Relaxed structures from a DFT study of Cl substituting for Ni at the metastable form of the coincidence interface of Si-terminated NiSi2(111) with O-terminated α-quartz SiO2(0001)

They can include metastable forms and reference structures, such as a clean host or a free molecule. Learned potentials proposed many of the starting structures, and made any amorphous part.

A periodic cell (ClNi31Si64), relaxed in r2SCAN:
96
Lattice="10.7722 0 0 0 10.7722 0 0 0 10.7722" pbc="T T T"
Ni 5.385 5.414 0.021
Cl 5.388 9.644 0.347
Si 1.352 1.392 1.331
Si 4.092 1.424 1.312
Si 6.677 1.422 1.313
Si 9.419 1.392 1.331
Si 1.338 4.06 1.335
Si 9.431 4.06 1.338
Si 1.307 6.725 1.346
Si 9.464 6.726 1.347
Si 1.3 9.474 1.333
Si 9.47 9.473 1.334
Si 4.024 4.043 1.353
Si 6.745 4.045 1.356
Si 4.028 6.709 1.372
Si 6.742 6.708 1.373
Si 3.765 9.134 1.666
Si 7.005 9.131 1.671
Ni 2.72 0.055 2.674
Ni 8.05 0.055 2.674
Ni -0.001 2.722 2.688
Ni 2.672 5.395 2.687
Ni 8.099 5.396 2.69
Ni 0 8.111 2.697
Ni 5.383 2.797 2.761
Ni 5.383 7.958 2.898
Si 1.368 1.394 4.011
Si 9.401 1.393 4.011
Si 1.335 4.066 4.036
Si 9.436 4.068 4.036
Si 1.342 6.761 4.034
Si 9.429 6.762 4.037
Si 1.351 9.46 4.024
Si 9.418 9.461 4.023
Si 4.045 1.396 4.051
Si 6.725 1.398 4.051
Si 4.034 4.097 4.079
Si 6.736 4.095 4.079
Si 4.011 6.665 4.135
Si 6.758 6.667 4.135
Si 4.045 9.458 4.108
Si 6.723 9.455 4.109
Ni 10.77 0.052 5.302
Ni 5.384 0.042 5.413
Ni 2.689 2.747 5.381
Ni 8.082 2.746 5.381
Ni -0.001 5.418 5.38
Ni 2.676 8.099 5.387
Ni 8.093 8.099 5.388
Ni 5.384 5.366 5.494
Si 1.296 1.42 6.67
Si 4.02 1.395 6.742
Si 6.748 1.395 6.742
Si 9.474 1.421 6.671
Si 1.357 4.095 6.726
Si 9.414 4.091 6.726
Si 1.347 6.755 6.728
Si 9.421 6.754 6.729
Si 1.288 9.45 6.665
Si 4.003 9.465 6.719
Si 6.766 9.468 6.719
Si 9.479 9.451 6.666
Si 4.04 4.026 6.787
Si 6.729 4.025 6.786
Si 4.044 6.782 6.755
Si 6.726 6.781 6.757
Ni 2.561 0.067 7.956
Ni 8.206 0.068 7.96
Ni 5.381 2.666 8.144
Ni -0.001 2.774 8.059
Ni 2.708 5.429 8.075
Ni 8.062 5.426 8.074
Ni 10.769 8.087 8.056
Ni 5.384 8.157 8.083
Si 3.824 9.462 9.252
Si 6.943 9.461 9.253
Si 1.331 1.406 9.392
Si 9.44 1.407 9.394
Si 1.358 4.079 9.409
Si 4.04 4.069 9.432
Si 6.728 4.065 9.43
Si 9.413 4.08 9.409
Si 1.321 6.736 9.41
Si 9.447 6.733 9.41
Si 4.041 6.774 9.441
Si 6.73 6.775 9.44
Si 1.306 9.457 9.382
Si 9.463 9.459 9.384
Si 4.048 1.234 9.482
Si 6.722 1.24 9.48
Ni 2.673 2.741 10.745
Ni 8.096 2.741 10.747
Ni 10.771 0.044 10.754
Ni 10.771 5.378 10.758
Ni 2.599 8.073 10.765
Ni 8.171 8.072 10.767

A periodic cell (ClNi36O48Si94), relaxed in r2SCAN with the first 33 atoms held:
179
Lattice="9.52 3.2978 0 -7.616 6.5957 0 -0.1649 -0.3403 27.5244" pbc="T T T"
Si -4.725 6.438 22.574
Si 0.007 7.894 22.567
Si -1.216 3.281 22.749
Si 3.422 4.505 22.912
O 3.299 1.285 23.177
O 0.062 6.481 23.345
O -1.65 4.631 23.546
O 7.673 2.518 23.643
O -0.281 2.346 23.702
O 2.869 5.795 23.733
O -5.008 5.403 23.787
O 3.897 3.492 24.135
Si -0.904 5.771 24.498
Si 3.814 1.872 24.638
Si 0.181 2.374 25.287
Si 2.185 5.782 25.254
Si 0.182 8.958 25.283
Si -5.48 5.61 25.359
Si 5.989 5.664 25.499
Ni -1.783 7.681 25.869
Ni 2.107 1.283 26.104
Ni 4.049 4.513 26.11
Ni 0.314 4.602 26.08
Ni -1.708 1.211 26.214
Ni 2.094 7.889 26.163
Ni -3.618 4.494 26.277
Si 0.221 0.179 26.719
Si 5.904 3.304 26.705
Si 3.986 6.716 26.737
Si 2.149 3.438 26.804
Si -1.619 3.474 26.782
Si -3.626 6.698 26.785
Si 0.19 6.78 26.765
Si -1.539 8.113 0.689
Si 2.313 1.568 0.826
Si 4.215 4.793 0.814
Si 0.436 4.859 0.816
Si -1.497 1.553 0.893
Si -3.358 4.883 0.932
Si 2.295 8.154 0.865
Ni 6.126 3.696 1.616
Ni 4.228 7.011 1.599
Ni 0.412 0.461 1.666
Ni 2.324 3.747 1.692
Ni -1.455 3.751 1.678
Ni -3.402 7.073 1.692
Ni 0.373 7.053 1.651
Si 0.429 2.644 2.409
Si 4.222 2.65 2.417
Si -5.305 5.931 2.367
Si 6.139 5.918 2.358
Si -1.499 5.952 2.417
Si 2.299 5.955 2.36
Si 0.417 9.234 2.387
Si 6.142 3.706 3.934
Si 4.22 7.011 3.922
Si 0.424 0.434 3.969
Si -1.478 3.728 3.97
Si 2.331 3.724 3.975
Si -3.388 7.044 3.977
Si 0.391 7.022 3.952
Ni -5.29 5.904 4.713
Ni 2.301 5.933 4.697
Ni 6.131 5.909 4.692
Ni 0.438 9.208 4.74
Ni 0.424 2.629 4.753
Ni 4.245 2.644 4.776
Ni -1.509 5.912 4.773
Si -1.486 1.517 5.478
Si 2.333 1.513 5.477
Si -3.404 4.794 5.522
Si 0.419 4.83 5.51
Si 4.214 4.85 5.482
Si -1.472 8.117 5.512
Si 2.339 8.103 5.518
Si 2.312 5.915 7.043
Si 6.133 5.899 7.039
Si 0.429 2.608 7.071
Si 4.255 2.623 7.09
Si -5.277 5.899 7.06
Si -1.501 5.908 7.099
Si 0.459 9.175 7.077
Ni -1.484 1.486 7.775
Ni 2.341 1.507 7.768
Ni 0.421 4.825 7.827
Ni 4.213 4.852 7.787
Ni -1.45 8.102 7.824
Ni -3.414 4.774 7.874
Ni 2.372 8.073 7.851
Si 0.451 0.407 8.566
Si -1.472 3.682 8.557
Si 2.338 3.691 8.595
Si 6.115 3.704 8.581
Si -3.37 7.023 8.562
Si 0.435 7.029 8.661
Si 4.236 6.983 8.781
Si -1.437 1.443 10.122
Si 4.21 4.76 10.103
Si 2.43 1.488 10.189
Si 0.437 4.807 10.178
Si -3.372 4.726 10.282
Si -1.452 8.146 10.3
Si 2.386 8.075 10.266
Ni 0.458 0.374 10.787
Ni -1.434 3.642 10.794
Ni 2.31 3.692 10.839
Ni 6.138 3.776 10.804
Ni -3.297 6.908 10.766
Ni 0.508 7.038 10.923
Ni 4.275 7.009 11.216
Si 0.502 2.534 11.62
Si -1.383 5.916 11.629
Si -5.256 5.974 11.625
Si 8.006 2.72 11.745
Si 2.219 5.827 11.699
Si 6.241 5.838 11.734
Ni 4.122 4.808 12.414
Si -1.316 2.993 13.088
Cl -4.884 6.576 13.594
Si 4.065 6.644 13.623
Si 8.05 4.002 13.787
Si -0.92 5.209 13.84
Si 3.816 3.213 13.87
O 2.878 7.516 14.345
O 4.728 2.005 14.475
O 0.582 5.063 14.509
O -0.201 0.084 14.603
O 2.418 3.108 14.708
O 5.294 6.604 14.722
O -1.728 6.196 14.828
O 6.801 4.238 14.851
Si 2.259 8.65 15.349
Si 1.352 4.037 15.513
Si -2.498 7.418 15.543
Si 6.044 5.461 15.625
O 0.983 8.013 16.098
O 0.268 3.066 16.243
O -3.751 6.747 16.28
O -2.388 2.994 16.484
O 4.892 4.708 16.475
O -6.19 5.803 16.453
O 2.227 4.885 16.585
O -1.566 8.077 16.673
Si -0.992 3.229 17.271
Si -4.876 6.205 17.281
Si -0.086 8.234 17.284
Si 3.594 4.687 17.448
O -0.87 4.729 17.85
O 7.596 3.098 17.972
O -4.407 4.888 18.116
O 3.55 3.25 18.173
O 2.402 0.818 18.29
O 0.221 7.101 18.386
O -0.954 2.175 18.485
O 3.732 5.907 18.476
Si -0.321 5.721 19.011
Si 3.018 2.052 19.126
Si 7.938 4.141 19.16
Si 4.334 7.23 19.178
O 0.91 5.062 19.84
O 3.093 8.066 19.762
O -1.597 6.064 19.924
O 4.282 1.542 19.999
O 1.776 2.581 19.998
O 6.601 4.48 20.027
O -0.459 0.237 20.122
O -4.17 3.461 20.342
Si 1.134 3.795 20.837
Si -2.442 7.077 20.842
Si 2.326 8.993 20.829
Si 5.896 5.451 21.129
O -0.343 3.493 21.405
O -3.45 6.084 21.645
O 1.317 8.024 21.64
O -6.093 6.472 21.719
O -1.391 7.945 21.731
O 4.646 4.749 21.89
O 2.151 4.026 22.059
O -2.573 2.552 22.28

A periodic cell (ClNi36O48Si94), relaxed in r2SCAN with the first 33 atoms held:
179
Lattice="9.52 3.2978 0 -7.616 6.5957 0 -0.1649 -0.3403 27.5244" pbc="T T T"
Si -4.725 6.438 22.574
Si 0.007 7.894 22.567
Si -1.216 3.281 22.749
Si 3.422 4.505 22.912
O 3.299 1.285 23.177
O 0.062 6.481 23.345
O -1.65 4.631 23.546
O 7.673 2.518 23.643
O -0.281 2.346 23.702
O 2.869 5.795 23.733
O -5.008 5.403 23.787
O 3.897 3.492 24.135
Si -0.904 5.771 24.498
Si 3.814 1.872 24.638
Si 0.181 2.374 25.287
Si 2.185 5.782 25.254
Si 0.182 8.958 25.283
Si -5.48 5.61 25.359
Si 5.989 5.664 25.499
Ni -1.783 7.681 25.869
Ni 2.107 1.283 26.104
Ni 4.049 4.513 26.11
Ni 0.314 4.602 26.08
Ni -1.708 1.211 26.214
Ni 2.094 7.889 26.163
Ni -3.618 4.494 26.277
Si 0.221 0.179 26.719
Si 5.904 3.304 26.705
Si 3.986 6.716 26.737
Si 2.149 3.438 26.804
Si -1.619 3.474 26.782
Si -3.626 6.698 26.785
Si 0.19 6.78 26.765
Si -1.543 8.129 0.689
Si 2.301 1.584 0.825
Si 4.204 4.813 0.815
Si 0.431 4.878 0.816
Si -1.506 1.576 0.893
Si -3.363 4.898 0.932
Si 2.291 8.177 0.863
Ni 6.112 3.719 1.612
Ni 4.22 7.035 1.603
Ni 0.369 7.08 1.643
Ni 0.396 0.483 1.67
Ni -1.457 3.77 1.689
Ni 2.314 3.766 1.693
Ni -3.412 7.091 1.677
Si 0.425 2.664 2.424
Si 4.211 2.666 2.41
Si 6.13 5.942 2.355
Si -5.316 5.961 2.364
Si -1.505 5.982 2.405
Si 2.288 5.977 2.354
Si 0.399 9.26 2.386
Si 6.115 3.75 3.93
Si 0.382 7.065 3.943
Si 4.205 7.055 3.925
Si 0.397 0.468 3.973
Si -1.476 3.763 3.979
Si 2.321 3.756 3.976
Si -3.402 7.074 3.963
Ni -5.31 5.957 4.709
Ni -1.511 5.963 4.749
Ni 2.286 5.97 4.691
Ni 6.118 5.958 4.691
Ni 0.391 9.25 4.737
Ni 0.433 2.657 4.779
Ni 4.229 2.663 4.761
Si 2.338 1.547 5.532
Si -1.501 1.563 5.473
Si -3.412 4.857 5.494
Si 0.399 4.871 5.501
Si 4.2 4.873 5.451
Si -1.504 8.151 5.544
Si 2.309 8.156 5.473
Si 2.293 5.965 7.032
Si 6.11 5.961 7.034
Si 0.433 2.646 7.098
Si 4.23 2.651 7.091
Si -5.295 5.954 7.059
Si -1.516 5.977 7.078
Si 0.398 9.234 7.078
Ni 4.192 4.874 7.728
Ni -1.504 1.553 7.762
Ni -3.409 4.859 7.819
Ni 0.4 4.873 7.803
Ni 2.319 8.142 7.767
Ni 2.362 1.536 7.867
Ni -1.505 8.145 7.887
Si 0.415 0.455 8.543
Si -1.506 3.747 8.539
Si 2.307 3.765 8.588
Si 6.096 3.773 8.573
Si 4.212 7.043 8.587
Si 0.416 7.084 8.619
Si -3.367 7.055 8.775
Si -1.501 1.553 10.11
Si 4.164 4.815 10.078
Si 0.342 4.934 10.166
Si -3.426 4.984 10.234
Si 2.293 8.196 10.177
Si 2.487 1.566 10.338
Si -1.709 8.133 10.49
Ni 0.438 0.504 10.768
Ni -1.568 3.769 10.786
Ni 2.172 3.869 10.838
Ni 6.121 3.857 10.807
Ni 4.197 7.054 10.834
Ni 0.411 7.18 10.876
Ni 4.146 2.674 11.379
Si -5.299 5.991 11.466
Si 0.379 2.662 11.578
Si 2.208 6.029 11.608
Si 8 2.807 11.687
Si -1.394 5.974 11.659
Si 6.096 5.966 11.707
Ni 4.05 4.975 12.438
Si -1.423 3.058 13.08
Cl -4.659 6.175 13.442
Si 3.719 2.918 13.534
Si 8.068 4.021 13.748
Si -0.895 5.232 13.878
Si 3.908 6.294 14.095
O 2.294 2.948 14.381
O -0.147 0.077 14.509
O 4.676 1.995 14.52
O 0.603 5.027 14.548
O 2.849 7.452 14.49
O 6.847 4.158 14.865
O -1.677 6.224 14.883
O 5.194 6.418 15.077
Si 1.488 3.934 15.38
Si 2.207 8.676 15.374
Si -2.531 7.416 15.568
Si 6.19 5.326 15.788
O 0.876 8.089 16.06
O 2.613 4.758 16.249
O -3.801 6.691 16.238
O 0.506 3.054 16.339
O -2.15 2.944 16.395
O -6.274 5.854 16.494
O 5.24 4.569 16.847
O -1.648 8.059 16.756
Si -0.822 3.203 17.28
Si -4.906 6.174 17.276
Si -0.143 8.246 17.3
Si 3.733 4.603 17.438
O -0.792 4.707 17.855
O 7.589 3.1 17.994
O -4.455 4.82 18.058
O 3.482 3.207 18.18
O 2.425 0.756 18.335
O 3.63 5.88 18.412
O 0.242 7.098 18.368
O -0.885 2.152 18.497
Si -0.301 5.727 19.015
Si 4.279 7.179 19.132
Si 2.997 2.016 19.155
Si 7.958 4.141 19.172
O 3.067 8.038 19.741
O 0.919 5.076 19.867
O -1.602 6.077 19.894
O 4.272 1.553 20.034
O 1.749 2.559 20.012
O 6.623 4.489 20.033
O -0.456 0.22 20.139
O -4.217 3.416 20.292
Si 1.133 3.791 20.844
Si -2.441 7.071 20.843
Si 2.33 8.969 20.826
Si 5.89 5.451 21.121
O -0.347 3.496 21.406
O 1.325 8.009 21.65
O -3.441 6.076 21.653
O -6.079 6.451 21.701
O -1.384 7.94 21.724
O 4.65 4.742 21.893
O 2.154 4.015 22.062
O -2.587 2.581 22.268

A periodic cell (ClNi36O48Si94), relaxed in r2SCAN with the first 33 atoms held:
179
Lattice="9.52 3.2978 0 -7.616 6.5957 0 -0.1649 -0.3403 27.5244" pbc="T T T"
Si -4.725 6.438 22.574
Si 0.007 7.894 22.567
Si -1.216 3.281 22.749
Si 3.422 4.505 22.912
O 3.299 1.285 23.177
O 0.062 6.481 23.345
O -1.65 4.631 23.546
O 7.673 2.518 23.643
O -0.281 2.346 23.702
O 2.869 5.795 23.733
O -5.008 5.403 23.787
O 3.897 3.492 24.135
Si -0.904 5.771 24.498
Si 3.814 1.872 24.638
Si 0.181 2.374 25.287
Si 2.185 5.782 25.254
Si 0.182 8.958 25.283
Si -5.48 5.61 25.359
Si 5.989 5.664 25.499
Ni -1.783 7.681 25.869
Ni 2.107 1.283 26.104
Ni 4.049 4.513 26.11
Ni 0.314 4.602 26.08
Ni -1.708 1.211 26.214
Ni 2.094 7.889 26.163
Ni -3.618 4.494 26.277
Si 0.221 0.179 26.719
Si 5.904 3.304 26.705
Si 3.986 6.716 26.737
Si 2.149 3.438 26.804
Si -1.619 3.474 26.782
Si -3.626 6.698 26.785
Si 0.19 6.78 26.765
Si -1.537 8.132 0.682
Si 2.307 1.596 0.823
Si 4.213 4.816 0.81
Si 0.436 4.889 0.815
Si -1.497 1.587 0.89
Si -3.363 4.912 0.93
Si 2.298 8.184 0.862
Ni 6.129 3.72 1.595
Ni 4.227 7.036 1.597
Ni 0.379 7.09 1.647
Ni 0.404 0.496 1.663
Ni -1.458 3.787 1.675
Ni 2.323 3.778 1.691
Ni -3.406 7.106 1.678
Si 6.137 5.941 2.342
Si 0.426 2.683 2.406
Si 4.226 2.684 2.409
Si -5.308 5.964 2.352
Si -1.497 5.994 2.401
Si 2.296 5.987 2.364
Si 0.413 9.27 2.391
Si 6.144 3.75 3.911
Si 0.399 7.083 3.947
Si 4.219 7.056 3.917
Si 0.412 0.489 3.962
Si -1.48 3.788 3.962
Si 2.331 3.78 3.971
Si -3.388 7.099 3.96
Ni 0.419 2.694 4.746
Ni 6.135 5.943 4.663
Ni -5.293 5.958 4.683
Ni -1.501 5.987 4.747
Ni 2.299 5.987 4.709
Ni 4.253 2.701 4.759
Ni 0.428 9.269 4.754
Si 2.335 1.568 5.436
Si -1.487 1.582 5.49
Si -3.399 4.842 5.462
Si 0.408 4.896 5.51
Si 4.217 4.905 5.484
Si -1.475 8.179 5.534
Si 2.339 8.17 5.507
Si 6.139 5.948 7.009
Si -5.274 5.958 7.025
Si 0.418 2.696 7.059
Si 4.271 2.703 7.073
Si -1.495 5.995 7.073
Si 2.3 6.008 7.051
Si 0.439 9.256 7.089
Ni 2.359 1.592 7.701
Ni -3.393 4.818 7.749
Ni -1.466 1.572 7.798
Ni 0.39 4.916 7.831
Ni 4.21 4.935 7.787
Ni 2.367 8.179 7.824
Ni -1.467 8.178 7.882
Si 2.312 3.791 8.537
Si 0.466 0.494 8.571
Si -1.505 3.78 8.592
Si 6.123 3.799 8.582
Si -3.373 7.012 8.551
Si 0.452 7.136 8.668
Si 4.213 7.088 8.859
Si 2.485 1.619 9.96
Si 4.154 4.794 10.094
Si -1.425 1.549 10.151
Si -3.468 4.758 10.171
Si 0.342 4.983 10.203
Si 2.422 8.222 10.264
Si -1.552 8.259 10.416
Ni 0.537 0.543 10.821
Ni -1.505 3.746 10.843
Ni 2.171 3.881 10.785
Ni 6.121 3.91 10.814
Ni -3.34 6.91 10.77
Ni 0.462 7.204 10.921
Ni 4.101 2.612 11.49
Si 2.35 6.051 11.567
Si 0.424 2.713 11.671
Si 8.034 2.845 11.7
Si -1.382 6.008 11.696
Si 6.17 5.986 11.747
Si 2.348 1.255 12.248
Ni 4.163 5.011 12.375
Si -1.383 3.053 13.164
Cl -4.469 5.196 13.257
Si 3.735 2.984 13.668
Si 8.071 4.014 13.797
Si -0.911 5.251 13.927
Si 4.09 6.683 13.871
O -0.15 0.053 14.546
O 2.749 7.393 14.51
O 4.665 1.955 14.563
O 2.398 3.171 14.605
O 0.579 5.116 14.609
O 6.811 4.105 14.863
O -1.771 6.171 14.929
O 5.106 6.3 15.084
Si 2.133 8.608 15.397
Si 1.433 4.071 15.526
Si -2.615 7.364 15.618
Si 6.094 5.242 15.795
O 0.747 8.088 16.032
O -3.94 6.669 16.205
O 0.398 3.086 16.319
O -2.259 2.857 16.446
O 2.417 4.884 16.531
O -6.372 5.755 16.561
O 5.123 4.455 16.812
O -1.744 7.962 16.841
Si -0.914 3.165 17.288
Si -4.983 6.114 17.29
Si -0.219 8.194 17.317
Si 3.671 4.572 17.526
O -0.904 4.663 17.888
O 7.508 3.042 18.027
O -4.466 4.771 18.057
O 3.417 3.137 18.194
O 0.232 7.034 18.347
O 2.38 0.682 18.375
O -0.9 2.093 18.488
O 3.742 5.778 18.584
Si -0.317 5.673 19.012
Si 2.966 1.948 19.177
Si 7.936 4.093 19.176
Si 4.332 7.151 19.19
O 0.926 5 19.814
O 3.101 7.995 19.785
O -1.567 6.051 19.949
O 4.269 1.503 20.027
O -0.456 0.168 20.113
O 1.74 2.482 20.072
O 6.627 4.472 20.063
O -4.131 3.46 20.349
Si 1.134 3.755 20.843
Si 2.34 8.946 20.831
Si -2.432 7.054 20.858
Si 5.908 5.447 21.146
O -0.353 3.495 21.406
O -3.432 6.066 21.675
O -6.082 6.45 21.705
O -1.389 7.949 21.734
O 1.331 7.996 21.661
O 4.646 4.754 21.895
O 2.153 4.021 22.058
O -2.576 2.544 22.311

A periodic cell (Ni37O48Si94), relaxed in r2SCAN with the first 33 atoms held:
179
Lattice="9.52 3.2978 0 -7.616 6.5957 0 -0.1649 -0.3403 27.5244" pbc="T T T"
Si -4.725 6.438 22.574
Si 0.007 7.894 22.567
Si -1.216 3.281 22.749
Si 3.422 4.505 22.912
O 3.299 1.285 23.177
O 0.062 6.481 23.345
O -1.65 4.631 23.546
O 7.673 2.518 23.643
O -0.281 2.346 23.702
O 2.869 5.795 23.733
O -5.008 5.403 23.787
O 3.897 3.492 24.135
Si -0.904 5.771 24.498
Si 3.814 1.872 24.638
Si 0.181 2.374 25.287
Si 2.185 5.782 25.254
Si 0.182 8.958 25.283
Si -5.48 5.61 25.359
Si 5.989 5.664 25.499
Ni -1.783 7.681 25.869
Ni 2.107 1.283 26.104
Ni 4.049 4.513 26.11
Ni 0.314 4.602 26.08
Ni -1.708 1.211 26.214
Ni 2.094 7.889 26.163
Ni -3.618 4.494 26.277
Si 0.221 0.179 26.719
Si 5.904 3.304 26.705
Si 3.986 6.716 26.737
Si 2.149 3.438 26.804
Si -1.619 3.474 26.782
Si -3.626 6.698 26.785
Si 0.19 6.78 26.765
Si -1.554 8.125 0.687
Si 2.286 1.59 0.829
Si 4.193 4.81 0.816
Si 0.418 4.883 0.818
Si -1.526 1.578 0.893
Si -3.383 4.901 0.935
Si 2.279 8.179 0.865
Ni 6.1 3.707 1.612
Ni 4.204 7.03 1.603
Ni 0.36 7.085 1.648
Ni 0.375 0.49 1.668
Ni -1.477 3.777 1.685
Ni 2.3 3.772 1.701
Ni -3.432 7.096 1.684
Si 6.113 5.932 2.349
Si 0.404 2.672 2.423
Si 4.194 2.671 2.424
Si -5.339 5.958 2.359
Si -1.519 5.988 2.402
Si 2.272 5.98 2.375
Si 0.387 9.261 2.403
Si 6.097 3.73 3.932
Si 4.178 7.046 3.926
Si 0.371 0.479 3.974
Si -1.509 3.768 3.975
Si 2.294 3.765 3.986
Si -3.432 7.082 3.972
Si 0.364 7.072 3.952
Ni 6.094 5.928 4.673
Ni -5.348 5.952 4.691
Ni -1.533 5.974 4.745
Ni 2.261 5.976 4.723
Ni 0.393 2.675 4.777
Ni 4.198 2.674 4.785
Ni 0.387 9.255 4.77
Si -3.444 4.838 5.439
Si 2.293 1.546 5.513
Si -1.524 1.568 5.5
Si 0.366 4.88 5.526
Si 4.174 4.881 5.485
Si -1.521 8.162 5.548
Si 2.292 8.156 5.533
Si 6.085 5.927 7.013
Si -5.343 5.954 7.043
Si 0.388 2.664 7.1
Si 4.192 2.66 7.11
Si -1.551 5.988 7.076
Si 2.237 5.963 7.066
Si 0.392 9.232 7.114
Ni -3.453 4.823 7.707
Ni 2.302 1.548 7.824
Ni -1.513 1.551 7.802
Ni 0.328 4.884 7.85
Ni 4.155 4.888 7.783
Ni 2.309 8.134 7.871
Ni -1.525 8.163 7.889
Si 0.405 0.463 8.615
Si 2.258 3.746 8.582
Si -1.576 3.759 8.582
Si 6.065 3.782 8.59
Si -3.426 7.005 8.615
Si 0.364 7.097 8.69
Si 4.148 7.015 8.789
Si -3.594 4.744 10.025
Si -1.508 1.537 10.143
Si 4.065 4.812 10.113
Si 0.235 4.968 10.229
Si 2.378 1.592 10.3
Si 2.374 8.141 10.286
Si -1.632 8.24 10.418
Ni 2.07 3.873 10.815
Ni 6.069 3.926 10.819
Ni 0.412 0.467 10.867
Ni -1.68 3.743 10.852
Ni -3.411 6.851 10.857
Ni 0.391 7.204 10.959
Ni 4.085 2.654 11.389
Si 0.33 2.666 11.585
Si 2.252 6.021 11.648
Si 7.926 2.826 11.737
Si -5.381 6.039 11.728
Si -1.452 5.989 11.763
Si 6.026 5.911 11.861
Ni -3.658 4.772 12.278
Ni 4.036 4.93 12.393
Si -1.381 3.092 13.137
Si 3.705 2.924 13.571
Si 4.288 6.865 13.629
Si 8.035 4.057 13.783
Si -0.852 5.24 13.921
O 3.019 7.731 14.291
O 4.642 1.881 14.444
O 2.315 2.98 14.462
O -0.156 0.197 14.552
O 0.643 5.079 14.575
O 6.789 4.175 14.852
O -1.726 6.131 14.936
O 5.187 6.454 14.952
Si 2.248 8.738 15.311
Si 1.471 3.966 15.436
Si -2.56 7.367 15.556
Si 6.112 5.38 15.729
O 0.906 8.084 15.949
O -3.855 6.683 16.215
O 0.43 3.058 16.304
O -2.219 2.961 16.385
O 2.508 4.775 16.382
O -6.316 5.871 16.527
O -1.634 8.049 16.686
O 5.168 4.621 16.786
Si -0.112 8.219 17.206
Si -0.884 3.192 17.263
Si -4.932 6.167 17.286
Si 3.704 4.612 17.466
O -0.841 4.68 17.878
O 7.595 3.052 17.955
O -4.47 4.805 18.05
O 3.532 3.187 18.184
O 0.268 7.051 18.255
O 2.444 0.746 18.36
O -0.926 2.12 18.462
O 3.644 5.849 18.492
Si -0.31 5.735 18.982
Si 7.946 4.098 19.137
Si 2.996 2.026 19.163
Si 4.304 7.166 19.154
O 3.103 8.025 19.784
O 0.9 5.104 19.866
O -1.598 6.148 19.857
O 1.73 2.59 19.982
O 6.624 4.441 20.03
O -0.447 0.197 20.098
O 4.243 1.579 20.088
O -4.16 3.412 20.291
Si 1.126 3.815 20.834
Si -2.447 7.088 20.848
Si 2.336 8.971 20.828
Si 5.908 5.426 21.114
O -0.347 3.513 21.41
O -3.438 6.074 21.653
O -6.088 6.468 21.713
O -1.391 7.944 21.743
O 1.323 8.017 21.651
O 4.654 4.747 21.897
O 2.158 4.023 22.05
O -2.57 2.552 22.268
